Relaxed structures from a DFT study of these cases:
- an O vacancy with added 2 H near the interface of amorphous Al2O3 on amorphous InGa3Zn2O8
- an O vacancy near the interface of amorphous Al2O3 on amorphous InGa3Zn2O8

They can include metastable forms and reference structures, such as a clean host or a free molecule. Learned potentials proposed many of the starting structures, and made any amorphous part.

A periodic cell (Al52Ga30H2In10O157Zn20, charge +2), relaxed in r2SCAN:
271
Lattice="11 0 0 0 11 0 0 0 25.3497" pbc="T T T"
Ga 8.335 3.848 0.189
O 7.806 9.362 0.244
O 0.27 9.897 0.278
In 2.494 3.884 0.408
Zn 7.383 0.291 0.651
Zn 3.598 0.675 0.679
O 5.591 7.155 0.749
Ga 9.552 9.112 0.902
Ga 5.517 5.203 0.974
Ga 3.425 7.303 1.018
O 8.908 5.424 1.127
O 5.745 3.178 1.204
O 3.657 5.435 1.18
In 10.934 6.183 1.215
O 1.493 7.706 1.221
O 8.983 2.791 1.58
Zn 10.919 2.874 1.636
O 0.367 0.997 1.732
O 2.961 2.284 1.686
O 3.281 10.137 1.789
Zn 1.447 9.678 1.866
O 8.948 10.547 2.131
O 6.208 0.346 2.222
O 0.719 4.473 2.32
O 9.814 7.8 2.304
Ga 5.992 2.104 2.628
Zn 8.248 6.429 2.664
O 5.971 5.47 2.829
O 3.919 7.801 2.804
Ga 10.27 0.396 3.083
O 7.217 7.971 3.148
Zn 8.657 3.734 3.166
Ga 5.591 7.238 3.385
In 7.265 9.989 3.439
Ga 2.763 1.988 3.454
Ga 3.862 9.874 3.49
O 0.349 9.839 3.551
O 4.591 2.543 3.881
O 7.264 2.517 3.897
Zn 4.699 4.58 3.919
O 0.87 6.729 3.925
Ga 10.652 8.097 3.92
Ga 1.178 4.816 4.057
O 2.904 0.362 4.236
O 8.713 5.28 4.217
O 9.998 1.804 4.276
Zn 2.733 7.123 4.289
O 5.419 9.725 4.454
O 1.693 2.926 4.595
O 3.02 5.203 4.646
Zn 1.547 10.258 5.031
O 8.552 10.688 4.952
Ga 8.269 1.546 5.12
O 2.949 8.869 5.053
O 5.191 7.131 5.24
Ga 5.357 2.43 5.585
O 5.818 4.22 5.681
O 10.126 8.166 5.662
Zn 10.776 2.822 5.797
O 0.431 4.702 5.804
Ga 4.611 8.783 5.978
O 6.602 1.19 6.089
In 7.801 4.97 6.058
O 8.729 2.917 6.407
In 2.375 3.98 6.497
Zn 10.758 6.405 6.511
Zn 4.829 5.807 6.569
In 9.07 9.61 6.694
O 3.903 2.325 6.796
O 0.894 10.517 6.769
O 4.476 10.422 7.012
Zn 2.234 0.846 7.221
O 9.109 5.895 7.319
O 7.078 9.189 7.262
Ga 6.262 10.831 7.31
O 1.067 2.464 7.427
O 1.262 7.189 7.456
Ga 0.929 8.932 7.731
O 3.47 5.157 7.753
O 6.396 5.798 7.781
O 4.338 7.995 7.799
O 8.951 0.324 7.995
In 8.103 2.222 8.306
Ga 4.496 1.947 8.53
O 10.191 9.086 8.546
Zn 2.831 6.817 8.595
O 6.179 1.194 8.659
Ga 3.95 9.732 8.73
In 6.269 7.776 8.792
O 3.228 0.719 8.969
O 2.176 9.319 9.003
Zn 8.973 5.26 9.078
Ga 0.475 2.622 9.184
Ga 5.746 4.791 9.223
O 9.788 3.299 9.274
O 7.377 3.907 9.524
O 4.592 3.352 9.694
O 5.555 9.665 9.682
Ga 9.661 10.918 9.711
O 0.255 0.9 9.927
O 7.96 7.282 9.914
Ga 9.66 7.975 9.936
O 1.595 3.878 10.008
O 5.078 6.285 10.034
O 10.349 6.298 10.159
Zn 1.845 10.899 10.188
Zn 6.387 0.223 10.541
O 8.263 1.002 10.481
O 2.426 6.98 10.685
Ga 3.179 3.391 10.877
In 0.974 5.551 11.114
O 9.85 9.508 11.067
In 8.756 2.975 11.153
O 2.934 9.869 11.379
O 2.596 1.849 11.668
Ga 4.365 6.503 11.727
Zn 7.757 6.48 11.726
O 5.29 1.036 11.957
Ga 2.216 8.36 12.002
O 10.673 2.829 12.104
O 3.495 4.776 12.054
O 8.387 4.731 12.209
Zn 3.603 0.257 12.438
O 6.021 7.06 12.391
Ga 1.072 1.651 12.707
O 0.578 8.119 12.929
Ga 9.857 9.029 12.903
O 8.454 7.874 13
O 7.852 2.274 13.103
O 0.406 5.404 13.134
O 3.487 7.526 13.052
Ga 6.014 1.935 13.321
O 1.598 0.042 13.433
H 8.571 1.661 13.394
H 9.832 1.194 13.634
O 5.971 3.763 13.562
Al 10.81 3.822 13.613
Ga 6.697 8.325 13.576
Al 7.784 4.194 13.79
Zn 4.112 4.276 13.783
O 6.633 10.136 13.768
O 1.129 2.784 14.132
Al 0.594 6.821 14.188
O 9.822 9.863 14.549
O 9.403 3.806 14.658
O 7.489 5.65 14.786
Al 3.674 7.513 14.885
O 3.336 9.367 15.024
Ga 9.722 0.662 15.099
O 5.566 1.447 15.076
O 4.217 5.747 15.07
O 2.022 6.679 15.137
O 5.804 7.668 15.125
Al 1.95 10.505 15.088
O 10.327 7.148 15.333
Al 6.507 10.911 15.312
O 3.286 3.446 15.463
Al 5.888 5.846 15.66
Al 8.726 6.484 15.803
Al 1.498 2.521 15.893
Al 2.51 5.111 15.896
O 8.093 0.384 15.991
O 2.35 0.962 15.979
O 0.827 4.26 16.146
O 8.333 8.213 16.149
Al 10.066 8.84 16.074
O 0.734 9.65 16.092
O 10.658 1.826 16.238
Al 4.796 2.737 16.175
Al 9.868 3.562 16.482
O 5.863 4.142 16.451
O 5.764 9.849 16.478
Al 4.088 9.427 16.663
Al 6.654 8.274 16.75
O 9.006 5.15 16.944
O 3.971 7.697 16.895
O 8.142 2.841 17.037
O 6.737 6.408 17.184
Al 7.355 4.387 17.403
Al 8.01 1.206 17.596
O 2.687 5.329 17.618
O 4.401 1.955 17.654
O 2.988 10.229 17.66
O 1.681 2.547 17.815
Al 1.262 9.631 17.816
Al 2.777 1.039 17.944
O 10.26 9.085 18.094
Al 2.942 6.995 18.159
O 10.389 3.471 18.276
Al 1.246 4.348 18.277
O 1.479 7.96 18.258
O 6.572 0.59 18.36
O 9.429 0.78 18.532
Al 0.004 1.785 18.501
O 6.903 8.564 18.477
O 0.982 0.204 18.588
O 0.181 5.747 18.571
Al 9.54 5.065 18.996
Al 7.317 6.855 18.956
Al 10.832 7.43 18.986
O 7.571 4.794 19.105
O 9.062 6.876 19.095
Al 5.205 1.557 19.236
Al 6.438 10.059 19.449
Al 9.528 10.208 19.367
O 3.492 0.943 19.679
O 4.787 9.35 19.674
O 3.554 6.812 19.777
O 1.944 4.265 20.038
O 6.042 2.913 20.131
O 6.037 6.457 20.114
O 0.544 1.886 20.242
O 8.038 10.06 20.254
Al 1.044 0.153 20.492
Al 6.207 4.707 20.539
O 2.17 9.745 20.588
O 5.796 0.462 20.655
O 9.85 4.717 20.707
O 0.256 7.488 20.701
Al 4.974 7.836 20.668
Al 3.844 10.468 20.694
Al 3.009 5.493 20.802
O 10.521 10.289 20.784
Al 1.383 3.04 21.21
O 4.438 4.601 21.381
Al 6.642 1.823 21.493
Al 1.8 8.148 21.547
Al 0.132 5.813 21.571
O 6.315 8.604 21.634
O 1.893 6.253 21.931
O 3.656 8.211 21.903
Al 7.689 9.566 21.925
O 8.319 2.334 21.97
O 7.249 4.873 22.042
Al 8.925 4.189 22.146
O 2.753 2.439 22.228
O 1.073 0.392 22.291
O 0.52 3.994 22.384
O 3.984 10.93 22.497
Al 10.701 10.16 22.606
Al 4.186 3.388 22.652
O 9.175 9.043 22.745
O 5.681 2.456 22.848
O 9.878 6.012 22.821
O 7.188 0.089 22.887
Al 2.55 0.828 23.044
O 0.895 8.817 23.052
O 5.055 6.384 23.447
Al 8.523 1.364 23.472
Al 6.626 5.756 23.454
Al 4.256 7.901 23.501
Al 5.448 10.785 23.525
Al 9.305 7.456 23.564
O 10.017 0.472 23.891
O 9.317 3.722 23.923
Al 0.079 3.984 24.049
O 7.634 7.097 24.056
O 5.422 9.131 24.169
O 4.072 3.465 24.418
O 2.162 0.551 24.707
O 2.939 8.003 24.67
Al 5.737 2.605 24.757
O 6.661 4.555 24.824
Al 1.115 8.377 24.79
O 5.204 0.841 24.929
O 7.561 1.933 24.868
O 0.952 5.175 24.998
O 10.315 7.709 25.007
O 0.573 2.607 25.057
Al 6.614 8.169 25.073
Al 0.443 0.754 25.21

A periodic cell (Al52Ga30H2In10O157Zn20, charge +2), relaxed in r2SCAN:
271
Lattice="11 0 0 0 11 0 0 0 25.3497" pbc="T T T"
Ga 8.35 3.891 0.219
O 7.858 9.382 0.21
O 0.277 9.909 0.276
In 2.504 3.912 0.437
Zn 7.544 0.329 0.694
Zn 3.592 0.684 0.686
O 5.586 7.202 0.677
Ga 5.533 5.241 0.95
Ga 9.582 9.1 0.91
Ga 3.449 7.354 0.994
O 8.95 5.461 1.115
O 5.789 3.204 1.204
O 3.679 5.477 1.158
In 10.984 6.196 1.233
O 1.522 7.731 1.185
O 8.973 2.821 1.609
O 2.993 2.299 1.673
Zn 10.919 2.873 1.695
O 3.301 10.091 1.71
O 0.365 0.993 1.76
Zn 1.446 9.711 1.887
O 8.981 10.561 2.117
O 6.265 0.364 2.174
O 0.788 4.469 2.311
O 9.863 7.801 2.307
Ga 6.029 2.106 2.613
Zn 8.294 6.423 2.701
O 6.014 5.522 2.781
O 3.945 7.821 2.78
Ga 10.286 0.38 3.141
O 7.255 8.007 3.073
Zn 8.671 3.707 3.244
Ga 5.63 7.29 3.344
Ga 3.868 9.866 3.43
In 7.289 10.019 3.439
Ga 2.823 2.019 3.452
O 0.379 9.837 3.583
O 7.265 2.479 3.945
O 4.645 2.562 3.862
Zn 4.768 4.597 3.88
O 0.948 6.73 3.86
Ga 10.709 8.081 3.933
O 2.885 0.349 4.114
Ga 1.266 4.829 4.057
O 10.02 1.862 4.264
O 8.74 5.279 4.255
Zn 2.79 7.149 4.3
O 5.431 9.775 4.388
O 1.752 2.957 4.575
O 3.109 5.227 4.669
O 8.648 10.705 4.904
O 2.964 8.913 5.035
Zn 1.614 10.346 5.089
Ga 8.33 1.554 5.183
O 5.204 7.223 5.179
Ga 5.515 2.486 5.543
O 5.909 4.302 5.604
O 10.074 8.037 5.631
Zn 10.755 2.914 5.803
O 0.53 4.724 5.808
Ga 4.637 8.859 5.952
In 7.825 5.041 6.134
O 6.695 1.212 6.156
Zn 4.812 5.87 6.433
O 8.783 2.932 6.454
In 2.473 3.898 6.496
Zn 10.763 6.347 6.553
In 9.122 9.594 6.646
O 4.077 2.461 6.727
O 0.599 10.334 6.675
O 4.562 10.453 6.979
O 7.106 9.175 7.197
O 1.003 2.499 7.411
O 9.156 5.853 7.44
Ga 6.336 10.829 7.37
O 1.306 7.064 7.511
Zn 1.577 0.637 7.681
O 6.332 5.974 7.686
Ga 0.883 8.783 7.73
O 3.635 5.108 7.766
O 4.231 8.037 7.769
O 8.845 0.291 8.021
Ga 4.458 1.926 8.434
In 8.036 2.249 8.375
O 10.139 8.964 8.471
Ga 3.885 9.779 8.646
O 6.145 1.176 8.711
Zn 2.869 6.717 8.708
In 6.185 7.831 8.738
O 3.16 0.738 8.865
O 2.069 9.486 8.903
Ga 5.47 4.829 8.977
Ga 0.406 2.729 9.167
O 7.159 3.981 9.198
Zn 8.781 5.142 9.152
O 9.685 3.256 9.437
O 0.293 0.868 9.624
O 5.498 9.703 9.621
O 4.516 3.292 9.663
Ga 9.648 10.916 9.682
Ga 9.536 7.914 9.838
O 1.605 3.925 9.912
O 4.885 6.309 9.987
O 7.79 7.428 9.971
Zn 1.922 0.008 10.304
O 10.033 6.229 10.348
Zn 6.356 0.227 10.521
O 8.295 0.995 10.548
O 2.094 6.881 10.669
Ga 3.12 3.343 10.847
O 9.852 9.468 10.959
In 0.687 5.366 11.199
O 2.989 9.797 11.316
O 2.557 1.722 11.536
In 9.034 2.734 11.483
Zn 7.838 6.368 11.627
Ga 4.448 6.368 11.773
Ga 2.216 8.279 11.896
O 5.469 0.868 12.142
O 10.867 3.456 12.082
O 8.18 4.53 12.137
O 3.633 4.641 12.079
H 10.722 0.773 12.346
Zn 3.724 0.159 12.484
O 6.106 6.878 12.452
Ga 1.113 1.409 12.712
Ga 9.913 8.99 12.746
O 3.524 7.485 12.983
O 8.552 7.786 12.99
O 0.64 8.313 13.041
O 0.549 5.602 13.3
Ga 6.368 1.732 13.45
O 8.261 1.787 13.496
O 2.056 10.997 13.519
Ga 6.798 8.131 13.63
O 6.172 3.547 13.719
Al 0.087 3.987 13.843
Zn 4.288 4.1 13.766
Al 7.84 4.27 13.828
O 1.225 2.634 14.022
O 6.951 9.953 14.023
H 8.439 9.983 14.223
Al 0.675 7.013 14.302
O 9.495 10.079 14.333
O 9.452 3.94 14.613
O 7.488 5.711 14.811
Al 3.75 7.49 14.818
Ga 9.294 1.043 14.875
O 4.235 5.683 14.994
O 5.765 7.631 15.149
O 5.599 1.331 15.156
O 2.103 6.772 15.241
O 3.405 9.261 15.159
Al 2.075 10.458 15.162
O 3.328 3.394 15.445
O 10.335 7.294 15.4
Al 6.479 10.819 15.49
Al 5.862 5.826 15.703
Al 1.527 2.492 15.789
O 0.823 4.258 15.77
Al 2.549 5.096 15.81
Al 8.758 6.527 15.818
O 10.533 1.889 15.949
O 2.339 0.95 16.048
O 0.632 9.722 15.997
O 8.077 0.322 16.108
O 8.28 8.261 16.137
Al 9.977 8.963 16.117
Al 4.825 2.684 16.183
Al 9.841 3.58 16.42
O 5.846 4.138 16.495
O 5.729 9.768 16.618
Al 6.622 8.219 16.836
Al 4.078 9.289 16.836
O 9.025 5.168 16.938
O 8.13 2.849 16.997
O 4.091 7.569 17.044
O 6.766 6.382 17.212
Al 7.359 4.405 17.409
O 2.626 5.257 17.561
O 2.896 10.191 17.629
Al 7.992 1.232 17.655
O 4.379 1.94 17.672
O 1.619 2.579 17.745
Al 1.173 9.642 17.762
Al 2.749 1.026 17.919
Al 2.882 6.923 18.143
O 10.238 9.14 18.072
O 10.403 3.479 18.202
O 1.441 7.956 18.181
O 6.568 0.584 18.406
Al 1.295 4.32 18.385
O 9.452 0.858 18.543
O 0.956 0.225 18.572
Al 0.011 1.818 18.553
O 0.221 5.719 18.583
O 6.947 8.517 18.551
Al 9.564 5.052 18.985
Al 7.343 6.814 19.009
Al 10.848 7.414 18.978
O 7.602 4.782 19.117
O 9.097 6.861 19.079
Al 5.188 1.525 19.245
Al 9.553 10.28 19.369
O 4.712 9.34 19.56
Al 6.431 9.972 19.571
O 3.434 0.929 19.671
O 3.502 6.769 19.764
O 6.049 2.874 20.144
O 1.978 4.241 20.087
O 6.013 6.416 20.115
O 0.573 1.912 20.249
O 8.08 10.197 20.259
Al 1.09 0.16 20.481
Al 6.197 4.667 20.563
Al 4.938 7.825 20.57
O 2.172 9.732 20.583
O 5.718 0.427 20.671
O 9.885 4.698 20.693
O 0.282 7.475 20.685
Al 3.849 10.456 20.686
O 10.56 10.302 20.771
Al 3.025 5.489 20.858
Al 1.402 3.024 21.272
O 4.447 4.575 21.395
O 6.352 8.738 21.351
Al 6.651 1.767 21.513
Al 1.808 8.157 21.545
Al 0.144 5.81 21.585
O 8.332 2.351 21.949
O 3.689 8.215 21.857
Al 7.72 9.627 21.906
O 7.266 4.875 22.034
O 1.898 6.261 21.962
Al 8.939 4.194 22.138
O 1.09 0.422 22.273
O 2.774 2.441 22.269
O 0.522 3.997 22.408
O 3.97 10.913 22.502
Al 10.718 10.193 22.602
Al 4.209 3.383 22.685
O 9.185 9.065 22.722
O 7.184 0.147 22.838
O 9.86 6.017 22.797
O 5.698 2.448 22.857
O 0.905 8.841 23.038
Al 2.558 0.821 23.064
Al 6.649 5.77 23.442
O 5.085 6.407 23.355
Al 8.564 1.442 23.48
Al 4.28 7.914 23.468
Al 5.448 10.831 23.519
Al 9.327 7.476 23.553
O 10.03 0.498 23.88
O 9.318 3.698 23.922
O 7.643 7.134 24.006
Al 0.082 3.973 24.08
O 5.5 9.139 24.051
O 4.102 3.499 24.44
O 2.967 8.038 24.629
O 2.148 0.557 24.715
Al 5.749 2.6 24.78
O 6.69 4.597 24.823
Al 1.136 8.403 24.784
O 5.171 0.864 24.915
O 7.573 1.939 24.875
O 0.964 5.182 24.991
O 10.342 7.716 24.986
Al 6.65 8.211 25.047
O 0.562 2.61 25.093
Al 0.443 0.765 25.243

A periodic cell (Al52Ga30H2In10O157Zn20, charge +3, net moment 1 μB), relaxed in r2SCAN:
271
Lattice="11 0 0 0 11 0 0 0 25.3497" pbc="T T T"
Ga 8.329 3.797 0.2
O 7.811 9.349 0.223
O 0.246 9.88 0.262
In 2.471 3.878 0.428
Zn 7.456 0.284 0.705
Zn 3.597 0.738 0.733
O 5.77 7.123 0.894
Ga 9.534 9.087 0.906
Ga 5.535 5.166 0.957
Ga 3.255 7.25 1.027
O 3.669 5.441 1.149
O 5.726 3.151 1.214
O 8.855 5.382 1.161
In 10.87 6.139 1.224
O 1.41 7.704 1.221
O 9.007 2.763 1.589
O 0.353 0.967 1.732
Zn 10.945 2.854 1.692
O 2.932 2.322 1.755
Zn 1.426 9.704 1.849
O 3.171 10.38 2.022
O 8.925 10.537 2.111
O 6.207 0.347 2.226
O 9.783 7.762 2.308
O 0.713 4.478 2.356
Ga 6.016 2.104 2.652
Zn 8.208 6.44 2.7
O 3.869 7.871 2.689
O 5.986 5.424 2.81
Ga 10.236 0.386 3.079
Zn 8.676 3.784 3.145
Ga 5.566 7.25 3.081
O 7.201 7.998 3.239
Ga 2.76 2.009 3.517
O 0.298 9.804 3.513
In 7.235 10.011 3.474
Ga 3.804 10.016 3.653
O 4.611 2.512 3.923
O 7.312 2.54 3.879
Zn 4.73 4.575 3.924
O 0.965 6.742 3.908
Ga 10.667 8.022 3.898
Ga 1.209 4.843 4.096
O 8.768 5.314 4.229
O 10.069 1.808 4.265
Zn 2.853 7.127 4.272
O 2.8 0.471 4.543
O 1.707 2.975 4.637
O 5.394 9.903 4.564
O 3.069 5.191 4.693
O 8.592 10.716 4.91
O 5.05 7.191 5.026
O 2.931 8.916 5.03
Zn 1.35 10.107 5.047
Ga 8.35 1.597 5.106
Ga 5.428 2.493 5.612
O 5.892 4.257 5.658
O 10.247 8.182 5.666
Zn 10.865 2.822 5.82
O 0.498 4.748 5.864
Ga 4.614 8.792 5.949
O 6.676 1.251 6.066
In 7.896 5.016 6.098
O 8.824 2.951 6.396
Zn 4.897 5.889 6.391
Zn 2.641 0.811 6.587
In 2.433 4.026 6.573
Zn 10.847 6.432 6.601
In 9.088 9.597 6.636
O 3.997 2.302 6.88
O 1.168 10.521 6.863
O 4.421 10.532 7.057
O 7.066 9.226 7.191
Ga 6.267 10.867 7.18
O 1.191 2.452 7.4
O 9.188 5.952 7.396
O 1.417 7.151 7.516
O 6.427 5.949 7.624
O 4.394 8.063 7.714
O 3.728 5.124 7.769
Ga 1.098 8.913 7.756
O 9.033 0.333 7.899
In 8.137 2.228 8.292
O 10.29 9.063 8.438
O 6.26 1.1 8.642
Ga 4.558 1.854 8.631
Zn 3.024 6.803 8.642
In 6.324 7.777 8.727
Ga 4.045 9.745 8.761
Ga 5.596 4.822 8.954
Ga 0.508 2.596 9.106
Zn 8.959 5.109 9.078
O 2.307 9.226 9.116
O 7.274 3.952 9.217
O 9.794 3.227 9.391
O 3.603 0.565 9.511
Ga 9.769 10.855 9.566
O 4.617 3.319 9.718
Ga 9.699 7.896 9.76
O 5.58 9.516 9.809
O 0.293 0.899 9.888
O 5.002 6.317 9.915
O 7.968 7.33 9.898
O 1.608 3.797 10.086
O 10.313 6.228 10.144
Zn 1.786 10.811 10.082
Zn 6.634 0.045 10.377
O 8.386 0.871 10.435
O 2.458 6.981 10.753
Ga 3.232 3.411 10.91
O 9.924 9.424 10.912
In 0.973 5.55 11.066
In 8.906 2.669 11.34
Zn 4.013 0.293 11.602
Zn 7.796 6.336 11.56
Ga 4.361 6.464 11.668
O 2.562 10.101 11.709
O 2.902 1.905 11.922
Ga 2.236 8.38 12.046
O 5.791 0.698 12.084
O 8.383 4.548 12.123
O 3.589 4.768 12.095
O 10.752 2.601 12.274
O 6.063 6.788 12.381
Ga 9.816 8.959 12.684
Ga 1.307 1.644 12.759
O 8.432 7.81 12.915
O 0.554 8.124 12.948
O 3.598 7.597 13.024
O 0.368 5.379 13.084
H 6.251 10.441 13.065
O 8.209 1.739 13.447
Ga 6.345 1.849 13.402
O 6.166 3.649 13.58
Al 10.896 3.781 13.643
Ga 6.711 7.999 13.599
O 1.099 0.042 13.721
Zn 4.244 4.172 13.78
Al 7.853 4.327 13.786
H 0.17 10.697 13.787
O 6.503 9.927 13.878
O 1.335 2.875 14.102
Al 0.535 6.782 14.154
O 9.736 10.106 14.205
O 9.425 3.933 14.605
Ga 9.237 0.95 14.796
O 7.462 5.748 14.771
Al 3.639 7.466 14.847
O 4.222 5.705 15.034
O 5.569 1.409 15.094
O 1.992 6.607 15.068
O 3.203 9.276 15.095
O 10.224 7.214 15.236
O 5.752 7.649 15.153
Al 1.879 10.447 15.272
Al 6.371 10.867 15.439
O 3.331 3.424 15.494
Al 5.855 5.835 15.712
Al 9.913 8.974 15.705
O 10.501 1.856 15.83
Al 1.467 2.494 15.859
Al 2.513 5.056 15.855
Al 8.671 6.521 15.892
O 8.009 0.231 16.023
O 2.327 0.958 15.984
O 0.787 4.217 16.124
O 8.267 8.323 16.065
O 0.502 9.674 16.12
Al 4.794 2.7 16.208
Al 9.868 3.543 16.42
O 5.862 4.136 16.483
O 5.627 9.793 16.55
Al 3.964 9.312 16.739
Al 6.61 8.281 16.788
O 8.979 5.102 16.922
O 3.958 7.587 16.923
O 8.124 2.751 16.954
O 6.809 6.444 17.158
Al 7.375 4.282 17.409
Al 8.001 1.136 17.604
O 2.646 5.265 17.59
O 2.794 10.165 17.603
O 4.353 1.9 17.668
O 1.579 2.488 17.801
Al 1.04 9.573 17.887
Al 2.699 0.983 17.961
O 10.329 3.403 18.242
Al 2.875 6.923 18.161
O 1.425 7.892 18.213
Al 1.228 4.307 18.279
O 6.547 0.554 18.372
O 10.277 9.074 18.37
O 6.906 8.548 18.505
O 9.415 0.774 18.562
O 0.154 5.683 18.604
O 0.932 0.197 18.658
Al 10.967 1.774 18.652
Al 9.518 5.003 19.019
Al 7.302 6.829 18.968
Al 10.793 7.392 19.021
O 7.55 4.719 19.097
O 9.035 6.802 19.086
Al 5.157 1.51 19.248
Al 6.405 10.022 19.495
Al 9.508 10.224 19.477
O 4.732 9.312 19.643
O 3.437 0.88 19.678
O 3.514 6.769 19.771
O 1.954 4.215 20.038
O 5.991 2.864 20.149
O 6.002 6.407 20.087
O 0.53 1.875 20.338
O 7.997 10.086 20.306
Al 6.174 4.659 20.543
Al 1.038 0.126 20.568
Al 4.934 7.796 20.643
O 2.136 9.695 20.622
O 5.729 0.417 20.663
O 9.833 4.649 20.727
O 0.228 7.43 20.731
Al 3.818 10.423 20.718
Al 2.991 5.463 20.817
O 10.477 10.351 20.893
Al 1.408 3.027 21.259
O 4.426 4.596 21.419
Al 6.599 1.766 21.517
Al 0.117 5.764 21.598
Al 1.768 8.104 21.571
O 6.291 8.579 21.583
O 3.647 8.15 21.914
O 8.278 2.303 21.974
O 7.217 4.852 22.04
O 1.881 6.218 21.95
Al 7.655 9.541 21.959
Al 8.883 4.148 22.157
O 2.768 2.404 22.257
O 1.095 0.354 22.364
O 0.546 3.994 22.411
O 3.973 10.875 22.527
Al 4.179 3.376 22.688
Al 10.678 10.155 22.673
O 9.851 5.965 22.834
O 9.145 9.022 22.772
O 7.143 0.071 22.898
O 5.663 2.434 22.87
Al 2.569 0.802 23.101
O 0.857 8.776 23.064
Al 8.504 1.354 23.485
Al 6.607 5.723 23.467
Al 4.232 7.873 23.527
O 5.037 6.36 23.581
Al 9.288 7.424 23.56
Al 5.425 10.748 23.576
O 9.997 0.47 23.916
O 9.308 3.666 23.922
O 7.617 7.068 24.035
Al 0.065 3.971 24.066
O 5.417 9.082 24.193
O 4.055 3.446 24.45
O 2.905 8.002 24.69
O 2.168 0.539 24.766
Al 5.725 2.573 24.776
O 6.661 4.506 24.817
Al 1.06 8.353 24.795
O 5.162 0.826 24.947
O 7.545 1.904 24.889
O 0.929 5.175 25.016
O 10.278 7.675 25.014
O 0.583 2.605 25.076
Al 6.634 8.134 25.09
Al 0.434 0.753 25.225
